Relaxed structures: Mg2Ga2S2Se3

The amount of Cl in a sheet of Mg2Ga2S2Se3 was varied, by putting it in place of one S atom in cells of 36 and 18 atoms. In each cell the atoms and the in-plane lattice relaxed.

A sheet of Mg2Ga2S2Se3, relaxed in r2SCAN:
9
Lattice="3.8343 0 0 -1.9171 3.3206 0 0 0 25.5295" pbc="T T F"
Se 0 2.214 6.574
Ga 1.917 1.107 7.675
S 1.917 1.107 9.865
Mg 0 2.214 11.155
Se 0 0 12.765
Mg 1.917 1.107 14.375
S 0 2.214 15.664
Ga 0 2.214 17.854
Se 1.917 1.107 18.955

A sheet of Mg2Ga2S2Se3, relaxed in PBEsol:
9
Lattice="3.818 0 0 -1.909 3.3064 0 0 0 25.5295" pbc="T T F"
Se 0 2.204 6.58
Ga 1.909 1.102 7.696
S 1.909 1.102 9.889
Mg 0 2.204 11.16
Se 0 0 12.765
Mg 1.909 1.102 14.369
S 0 2.204 15.641
Ga 0 2.204 17.834
Se 1.909 1.102 18.95

Cl substituting for S in a sheet of Mg2Ga2S2Se3, 12.5% Cl, spin-polarized, relaxed in r2SCAN:
36
Lattice="7.7075 0 0 -3.8538 6.6749 0 0 0 25.5295" pbc="T T F"
Se 0 2.225 6.575
Se 3.854 2.222 6.575
Se -1.924 5.564 6.575
Se 1.924 5.564 6.575
Ga 3.854 4.45 7.642
Ga 1.925 1.114 7.658
Ga 5.783 1.114 7.658
Ga 0 4.448 7.658
S 3.854 4.45 9.844
S 1.924 1.114 9.858
S 5.784 1.114 9.858
S 0 4.447 9.858
Mg 0 2.225 11.14
Mg 3.854 2.24 11.109
Mg -1.94 5.555 11.109
Mg 1.94 5.555 11.109
Se 3.854 0 12.709
Se 1.931 3.34 12.763
Se 5.777 3.34 12.763
Se 3.854 6.67 12.763
Mg 1.978 1.083 14.298
Mg 5.729 1.083 14.298
Mg 0 4.509 14.298
Mg 3.854 4.45 14.412
Cl 0 2.225 15.571
S 3.854 2.21 15.666
S -1.914 5.57 15.666
S 1.914 5.57 15.666
Ga 3.854 2.196 17.883
Ga -1.901 5.577 17.883
Ga 1.901 5.577 17.883
Ga 0 2.225 18.15
Se 3.854 4.45 18.912
Se 2.048 1.042 19.049
Se 5.659 1.042 19.049
Se 0 4.59 19.049

Cl substituting for S in a sheet of Mg2Ga2S2Se3, 12.5% Cl, spin-polarized, relaxed in PBEsol:
36
Lattice="7.682 0 0 -3.841 6.6528 0 0 0 25.5295" pbc="T T F"
Se 0 2.218 6.585
Se 3.841 2.214 6.588
Se -1.918 5.546 6.588
Se 1.918 5.546 6.588
Ga 1.918 1.11 7.682
Ga 5.764 1.11 7.682
Ga 0 4.433 7.682
Ga 3.841 4.435 7.671
S 1.917 1.111 9.885
S 5.765 1.111 9.885
S 0 4.432 9.885
S 3.841 4.435 9.878
Mg 0 2.218 11.144
Mg 3.841 2.229 11.119
Mg -1.93 5.538 11.119
Mg 1.93 5.538 11.119
Se 3.841 0 12.702
Se 0 0.002 12.769
Se -1.919 3.325 12.769
Se 1.919 3.325 12.769
Mg 1.969 1.081 14.295
Mg 5.713 1.081 14.295
Mg 0 4.491 14.295
Mg 3.841 4.435 14.396
Cl 0 2.218 15.62
S 3.841 2.203 15.628
S -1.908 5.551 15.628
S 1.908 5.551 15.628
Ga 3.841 2.2 17.846
Ga -1.906 5.553 17.846
Ga 1.906 5.553 17.846
Ga 0 2.218 18.152
Se 3.841 4.435 18.892
Se 2.042 1.039 19.018
Se 5.64 1.039 19.018
Se 0 4.575 19.018

Cl substituting for S in a sheet of Mg2Ga2S2Se3, 25% Cl, relaxed in r2SCAN:
18
Lattice="0 6.6732 0 -3.8527 0 0 0 0 25.5295" pbc="T T F"
Se 0 2.282 6.541
Se -1.926 5.63 6.534
Ga -1.926 1.176 7.625
Ga 0 4.511 7.599
S -1.926 1.179 9.829
S 0 4.512 9.803
Mg 0 2.31 11.088
Mg -1.926 5.607 11.051
Se 0 0.051 12.7
Se -1.926 3.413 12.726
Mg -1.926 1.138 14.214
Mg 0 4.581 14.341
Cl 0 2.294 15.504
S -1.926 5.647 15.702
Ga -1.926 5.429 17.944
Ga 0 1.895 18.238
Se 0 4.326 18.971
Se -1.926 0.742 19.355

Cl substituting for S in a sheet of Mg2Ga2S2Se3, 25% Cl, relaxed in PBEsol:
18
Lattice="0 6.6478 0 -3.8378 0 0 0 0 25.5295" pbc="T T F"
Se -1.919 5.598 6.546
Se 0 2.262 6.551
Ga -1.919 1.162 7.649
Ga 0 4.483 7.624
S 0 4.48 9.83
S -1.919 1.163 9.855
Mg 0 2.286 11.098
Mg -1.919 5.574 11.06
Se 0 0.038 12.694
Se -1.919 3.387 12.736
Mg -1.919 1.119 14.211
Mg 0 4.548 14.333
Cl 0 2.266 15.514
S -1.919 5.618 15.667
Ga -1.919 5.44 17.911
Ga 0 1.943 18.203
Se 0 4.365 18.969
Se -1.919 0.775 19.313
